Relaxed structures from a DFT study of the aqueous equilibrium [Bi(H2O)8]³⁺ + C2H7NO ⇌ [Bi(C2H8NO)(OH)(H2O)5]³⁺ + 2 H2O; ligand, in any protonation state: ethanolamine

They can include metastable forms and fragments. Learned potentials proposed many of the starting structures.

A dissolved species (1 Bi, 2 C, 21 H, 1 N and 8 O atoms, charge +3, singlet), relaxed in B3LYP-D4 in a continuum of water:
33
pbc="F F F"
Bi 0.457 -0.52 -0.647
N -1.554 0.289 2.726
C -2.121 1.528 2.127
C -1.151 2.219 1.188
O -0.912 1.49 -0.022
H -0.716 0.496 3.285
H -2.233 -0.154 3.357
H -2.378 2.215 2.945
H -3.045 1.25 1.6
H -0.173 2.363 1.667
H -1.56 3.208 0.934
O 2.045 -2.292 0.195
O -1.798 -0.411 -1.818
O 0.433 -2.495 -2.218
O 0.614 0.963 -3.04
O -0.819 -1.482 0.824
O 1.829 0.579 1.175
O 2.953 -0.199 -2.025
H -1.731 1.402 -0.541
H 2.888 -2.213 -0.284
H 2.271 -2.143 1.129
H -1.7 -0.349 -2.783
H -2.347 -1.197 -1.658
H 0.381 -3.345 -1.747
H -0.346 -2.475 -2.798
H 1.584 0.851 -3.009
H 0.464 1.911 -2.898
H -0.411 -2.282 1.193
H -1.277 -0.433 1.989
H 1.427 0.487 2.055
H 1.915 1.537 1.036
H 3.674 0.202 -1.515
H 3.338 -0.997 -2.421

A dissolved species (1 Bi, 2 C, 19 H, 1 N and 7 O atoms, charge +3, singlet), relaxed in B3LYP-D4 in a continuum of water:
30
pbc="F F F"
Bi -0.288 0.515 -0.096
N 0.516 -1.597 -1.028
C 0.718 -2.651 -0.011
C 1.47 -2.086 1.175
O 0.708 -0.967 1.669
H 1.395 -1.389 -1.515
H -0.15 -1.905 -1.744
H -0.27 -3.013 0.304
H 1.281 -3.498 -0.432
H 1.562 -2.846 1.965
H 2.475 -1.744 0.88
O -2.213 0.385 -1.729
O -0.604 3.109 -0.611
O -0.544 1.673 2.25
O -2.111 -0.956 0.833
O 0.72 1.136 -2.334
O 2.085 1.215 0.213
H 1.217 -0.474 2.333
H -2.624 -0.495 -1.776
H -1.959 0.601 -2.642
H -0.365 3.657 0.155
H -1.53 3.332 -0.799
H -0.963 1.093 2.908
H -1.125 2.449 2.192
H -2.969 -0.504 0.895
H -1.898 -1.243 1.737
H 0.516 2.076 -2.484
H 0.354 0.665 -3.101
H 2.325 1.979 -0.337
H 2.272 1.482 1.129

A dissolved species (1 Bi, 2 C, 21 H, 1 N and 8 O atoms, charge +3, singlet), relaxed in B3LYP-D4 in a continuum of water:
33
pbc="F F F"
Bi -0.109 0.463 -0.176
N 0.945 -1.543 -1.212
C 0.703 -2.792 -0.463
C 0.917 -2.553 1.016
O 0.039 -1.475 1.397
H 1.947 -1.339 -1.26
H 0.619 -1.636 -2.178
H -0.336 -3.104 -0.645
H 1.37 -3.599 -0.804
H 0.663 -3.455 1.593
H 1.96 -2.269 1.227
O -1.96 -0.676 -1.482
O -1.852 2.278 -1.054
O 0.108 1.475 2.277
O -2.425 0.22 1.141
O 0.931 2.931 -0.107
O 0.684 1.095 -2.481
O 2.354 0.532 0.33
H 0.226 -1.181 2.304
H -2.711 -0.64 -0.862
H -1.859 -1.616 -1.704
H -2.008 2.956 -0.376
H -2.725 1.885 -1.216
H -0.546 1.082 2.878
H 0.971 1.271 2.675
H -2.722 1.068 1.509
H -2.331 -0.371 1.906
H 0.652 3.313 0.741
H 0.57 3.526 -0.783
H 0.187 0.636 -3.18
H 0.542 2.041 -2.651
H 2.59 1.455 0.522
H 2.606 0.021 1.118

A dissolved species (1 Bi, 2 C, 17 H, 1 N and 6 O atoms, charge +3, singlet), relaxed in B3LYP-D4 in a continuum of water:
27
pbc="F F F"
Bi -0.845 -1.23 0.208
N 1.531 2.099 -0.015
C 0.668 2.229 -1.222
C -0.81 2.289 -0.875
O -1.245 1.22 -0.018
H 2.518 2.256 -0.253
H 1.283 2.773 0.721
H 0.941 3.153 -1.75
H 0.901 1.375 -1.868
H -1.384 2.228 -1.809
H -1.054 3.237 -0.375
O -0.222 -2.853 1.999
O 1.155 -0.566 0.404
O -1.221 0.013 2.417
O -0.7 -0.734 -2.233
O 0.008 -3.312 -0.853
H -1.286 1.511 0.91
H -0.687 -3.705 1.927
H -0.447 -2.509 2.881
H 1.451 1.118 0.362
H 1.704 -1.2 0.895
H -0.457 -0.043 3.015
H -1.978 -0.319 2.929
H 0.215 -0.703 -2.562
H -1.135 -1.43 -2.755
H 0.714 -3.748 -0.345
H 0.383 -3.149 -1.735

A dissolved species (1 Bi, 2 C, 21 H, 1 N and 8 O atoms, charge +3, singlet), relaxed in B3LYP-D4 in a continuum of water:
33
pbc="F F F"
Bi 0.274 0.411 -0.836
N 0.924 -0.589 1.334
C 0.017 -0.565 2.509
C -1.004 -1.684 2.522
O -1.962 -1.533 1.458
H 1.772 -0.06 1.56
H 1.239 -1.547 1.149
H -0.482 0.414 2.549
H 0.616 -0.671 3.428
H -0.503 -2.663 2.423
H -1.529 -1.656 3.489
O -0.512 2.588 -2.106
O 2.081 -1.23 -1.51
O 0.403 2.409 0.756
O -0.772 -1.837 -0.942
O -1.988 0.817 0.118
O -0.226 -0.121 -3.354
O 2.456 1.663 -1.29
H -2.744 -2.076 1.644
H -1.338 2.457 -2.599
H -0.712 3.288 -1.463
H 1.805 -2.145 -1.338
H 2.929 -1.123 -1.047
H -0.372 2.43 1.342
H 1.174 2.422 1.346
H -1.328 -1.913 -0.125
H -1.383 -1.902 -1.694
H -2.193 0.025 0.674
H -2.66 0.833 -0.584
H 0.037 0.624 -3.919
H 0.301 -0.874 -3.669
H 3.239 1.244 -0.896
H 2.439 2.565 -0.93

A dissolved species (1 Bi, 2 C, 19 H, 1 N and 7 O atoms, charge +3, singlet), relaxed in B3LYP-D4 in a continuum of water:
30
pbc="F F F"
Bi 0.955 0.527 -0.372
N -2.568 -1.259 0.39
C -2.651 -0.605 1.725
C -1.294 -0.451 2.382
O -0.45 0.498 1.718
H -1.949 -0.724 -0.29
H -3.5 -1.34 -0.035
H -3.132 0.373 1.586
H -3.294 -1.224 2.366
H -0.748 -1.404 2.392
H -1.446 -0.129 3.423
O 3.745 0.102 -0.453
O 1.848 -0.784 -2.27
O -0.235 2.753 0.153
O 1.128 -1.805 0.523
O -0.929 0.099 -1.306
O 1.58 2.121 -2.21
H -2.189 -2.212 0.466
H -0.832 1.392 1.758
H 4.105 -0.354 0.323
H 4.273 0.912 -0.536
H 2.795 -0.864 -2.039
H 1.502 -1.692 -2.31
H 0.368 3.512 0.207
H -0.88 2.985 -0.537
H 0.294 -2.303 0.48
H 1.767 -2.332 0.013
H -0.818 -0.336 -2.167
H 0.939 2.847 -2.295
H 1.614 1.697 -3.084

A dissolved species (1 Bi, 2 C, 15 H, 1 N and 5 O atoms, charge +3, singlet), relaxed in B3LYP-D4 in a continuum of water:
24
pbc="F F F"
Bi 0.009 -0.202 1.772
N -0.164 -0.33 -2.278
C 1.191 0.29 -2.218
C 1.284 1.379 -1.166
O 1.477 0.861 0.166
H -0.158 -1.175 -2.862
H -0.845 0.318 -2.695
H 1.405 0.715 -3.207
H 1.92 -0.506 -2.014
H 2.136 2.032 -1.398
H 0.372 1.991 -1.135
O -1.021 1.986 1.654
O -1.254 -0.797 0.185
O 1.06 -2.29 1.018
O -1.998 -0.566 3.147
H -2.533 -1.328 2.861
H 0.428 -2.955 0.694
H -1.991 1.95 1.739
H -2.09 -0.299 0.194
H -1.811 -0.713 4.091
H -0.542 -0.588 -1.323
H -0.846 2.449 0.815
H 1.59 -2.735 1.702
H 2.381 0.513 0.259

A dissolved species (1 Bi, 2 C, 21 H, 1 N and 8 O atoms, charge +3, singlet), relaxed in B3LYP-D4 in a continuum of water:
33
pbc="F F F"
Bi -0.782 0.471 -0.202
N 1.671 0.426 -0.358
C 2.515 -0.276 0.643
C 2.663 -1.765 0.407
O 1.422 -2.46 0.631
H 1.91 0.112 -1.305
H 1.899 1.425 -0.335
H 2.106 -0.089 1.646
H 3.529 0.152 0.612
H 3.008 -1.962 -0.622
H 3.421 -2.146 1.108
O -0.694 -1.13 1.667
O -0.286 -1.708 -1.291
O -0.421 2.915 -0.854
O -2.865 1.702 0.92
O -0.79 0.741 -2.714
O -0.022 1.877 1.804
O -3.14 -0.711 -0.653
H 1.595 -3.406 0.758
H 0.099 -1.702 1.507
H -0.539 -0.682 2.515
H -1.097 -2.238 -1.362
H 0.314 -2.203 -0.676
H 0.16 3.041 -1.623
H 0.018 3.376 -0.119
H -2.947 2.633 0.656
H -3.615 1.249 0.499
H -0.998 -0.094 -3.166
H -1.451 1.381 -3.029
H 0.597 1.446 2.416
H -0.802 2.093 2.343
H -3.279 -0.886 -1.598
H -3.2 -1.583 -0.227

A dissolved species (1 Bi, 2 C, 19 H, 1 N and 7 O atoms, charge +3, singlet), relaxed in B3LYP-D4 in a continuum of water:
30
pbc="F F F"
Bi -0.282 0.522 -0.094
N 0.514 -1.595 -1.022
C 0.719 -2.645 -0.001
C 1.479 -2.077 1.178
O 0.723 -0.953 1.673
H 1.391 -1.392 -1.513
H -0.155 -1.905 -1.733
H -0.269 -3.003 0.321
H 1.277 -3.496 -0.421
H 1.575 -2.833 1.971
H 2.483 -1.737 0.876
O -2.207 0.39 -1.725
O -0.615 3.11 -0.6
O -0.553 1.676 2.257
O -2.104 -0.946 0.834
O 0.734 1.119 -2.337
O 2.098 1.214 0.209
H 1.243 -0.452 2.322
H -2.6 -0.497 -1.79
H -1.96 0.632 -2.633
H -0.573 3.636 0.215
H -1.491 3.298 -0.974
H -0.903 1.061 2.923
H -1.197 2.403 2.222
H -2.966 -0.498 0.878
H -1.901 -1.214 1.746
H 0.58 2.067 -2.494
H 0.34 0.665 -3.101
H 2.328 2 -0.317
H 2.292 1.451 1.132

A dissolved species (1 Bi, 2 C, 19 H, 1 N and 7 O atoms, charge +3, singlet), relaxed in B3LYP-D4 in a continuum of water:
30
pbc="F F F"
Bi -0.285 0.516 -0.092
N 0.506 -1.597 -1.031
C 0.705 -2.654 -0.016
C 1.465 -2.094 1.168
O 0.711 -0.971 1.667
H 1.385 -1.393 -1.519
H -0.162 -1.9 -1.746
H -0.284 -3.01 0.302
H 1.261 -3.503 -0.44
H 1.556 -2.856 1.956
H 2.471 -1.757 0.87
O -2.207 0.396 -1.726
O -0.642 3.103 -0.642
O -0.547 1.669 2.259
O -2.111 -0.948 0.834
O 0.726 1.148 -2.329
O 2.093 1.205 0.216
H 1.231 -0.477 2.323
H -2.624 -0.481 -1.772
H -1.948 0.609 -2.638
H -0.23 3.673 0.028
H -1.582 3.346 -0.632
H -0.966 1.084 2.912
H -1.13 2.443 2.204
H -2.971 -0.497 0.886
H -1.905 -1.227 1.743
H 0.48 2.077 -2.483
H 0.383 0.658 -3.095
H 2.338 1.967 -0.337
H 2.284 1.473 1.131

A dissolved species with 12 outer waters (1 Bi, 2 C, 43 H, 1 N and 19 O atoms, charge +3, singlet), relaxed in B3LYP-D4 in a continuum of water:
66
pbc="F F F"
Bi 0.256 -0.509 -0.048
N 0.578 -2.674 -1.175
C 0.831 -3.809 -0.267
C 1.907 -3.436 0.73
O 1.454 -2.275 1.444
H 1.365 -2.551 -1.822
H -0.257 -2.843 -1.743
H -0.105 -4.045 0.258
H 1.145 -4.701 -0.831
H 2.075 -4.265 1.435
H 2.854 -3.203 0.218
O -1.827 -0.481 -1.545
O -0.517 2.012 -0.263
O 0.73 0.561 2.352
O -1.607 -1.761 1.086
O 0.829 0.037 -2.423
O 2.723 0.036 -0.099
H 2.207 -1.825 1.909
H -2.228 -1.393 -1.554
H -1.494 -0.318 -2.443
H -0.113 2.534 0.467
H -1.5 2.032 -0.153
H -0.027 0.415 2.979
H 0.832 1.532 2.226
H -2.298 -1.117 1.402
H -1.284 -2.208 1.908
H 0.948 1.016 -2.539
H 1.697 -0.378 -2.643
H 2.851 1.01 -0.267
H 3.111 -0.135 0.787
O 1.007 2.719 -2.386
H 0.279 2.688 -1.724
H 0.761 3.371 -3.085
O 3.169 -1.378 -2.426
H 3.961 -1.158 -2.939
H 3.28 -0.935 -1.556
O 2.916 2.688 -0.494
H 3.768 3.101 -0.697
H 2.333 2.832 -1.284
O -2.673 -2.99 -1.126
H -3.626 -3.16 -1.075
H -2.391 -2.777 -0.207
O -1.325 -0.085 3.987
H -2.09 0.025 3.381
H -1.109 -1.039 3.936
O -3.173 1.544 -0.206
H -2.933 0.832 -0.838
H -3.879 2.09 -0.627
O 0.477 4.524 -4.387
H -0.055 4.162 -5.114
H -0.006 5.316 -4.104
O 3.148 -0.569 2.548
H 2.335 -0.049 2.766
H 3.712 -0.591 3.335
O 1.168 3.145 1.569
H 1.189 4.006 2.012
H 1.91 3.136 0.917
O -3.344 0.073 2.032
H -3.397 0.69 1.256
H -4.251 -0.219 2.21
O -0.454 -2.709 3.354
H 0.364 -2.676 2.805
H -0.548 -3.624 3.657
O -5.156 3.126 -1.256
H -5.69 2.701 -1.946
H -4.815 3.932 -1.677

A dissolved species with 12 outer waters (1 Bi, 2 C, 43 H, 1 N and 19 O atoms, charge +3, singlet), relaxed in B3LYP-D4 in a continuum of water:
66
pbc="F F F"
Bi 0.697 0.221 0.275
N -2.779 -1.383 1.157
C -2.701 -0.912 2.565
C -1.283 -0.887 3.107
O -0.46 0.105 2.486
H -2.229 -0.767 0.499
H -3.77 -1.387 0.83
H -3.15 0.09 2.601
H -3.309 -1.588 3.182
H -0.794 -1.858 2.965
H -1.333 -0.679 4.187
O 3.476 0.636 0.939
O 1.752 -1.123 -1.65
O 0.546 2.608 1.099
O 0.177 -2.171 0.705
O -1.317 0.23 -0.52
O 1.157 1.821 -1.641
H -2.407 -2.335 1.062
H -0.741 1.003 2.809
H 3.705 0.915 1.838
H 3.662 1.413 0.349
H 2.617 -1.436 -1.268
H 1.19 -1.925 -1.776
H -0.047 2.718 1.881
H 0.166 3.19 0.4
H -0.06 -2.582 -0.159
H 1.011 -2.63 1
H -1.36 -0.12 -1.441
H 0.517 2.575 -1.619
H 1.075 1.392 -2.527
O -3.629 2.89 2.074
H -4.248 2.197 2.352
H -3.413 2.682 1.129
O -0.265 -2.967 -1.876
H -0.803 -2.336 -2.413
H -0.287 -3.822 -2.331
O 2.506 -3.273 1.473
H 2.598 -4.221 1.291
H 3.123 -2.822 0.843
O -1.403 -0.826 -3.1
H -2.168 -0.752 -3.691
H -0.642 -0.413 -3.571
O 3.662 2.651 -0.85
H 2.798 2.407 -1.257
H 4.322 2.521 -1.548
O 3.95 -1.752 -0.26
H 4.865 -1.925 -0.586
H 3.963 -0.888 0.217
O 1.005 0.251 -3.847
H 1.51 0.328 -4.67
H 1.504 -0.363 -3.258
O -2.832 2.396 -0.487
H -2.289 1.553 -0.505
H -3.527 2.281 -1.152
O -0.596 3.798 -1.085
H -1.513 3.443 -0.963
H -0.676 4.721 -1.369
O 6.505 -2.239 -1.17
H 6.545 -2.458 -2.115
H 6.93 -2.992 -0.728
O -5.515 -1.257 0.362
H -5.753 -0.36 0.078
H -5.756 -1.82 -0.39
O -1.207 2.563 3.169
H -1.131 2.953 4.052
H -2.14 2.719 2.85
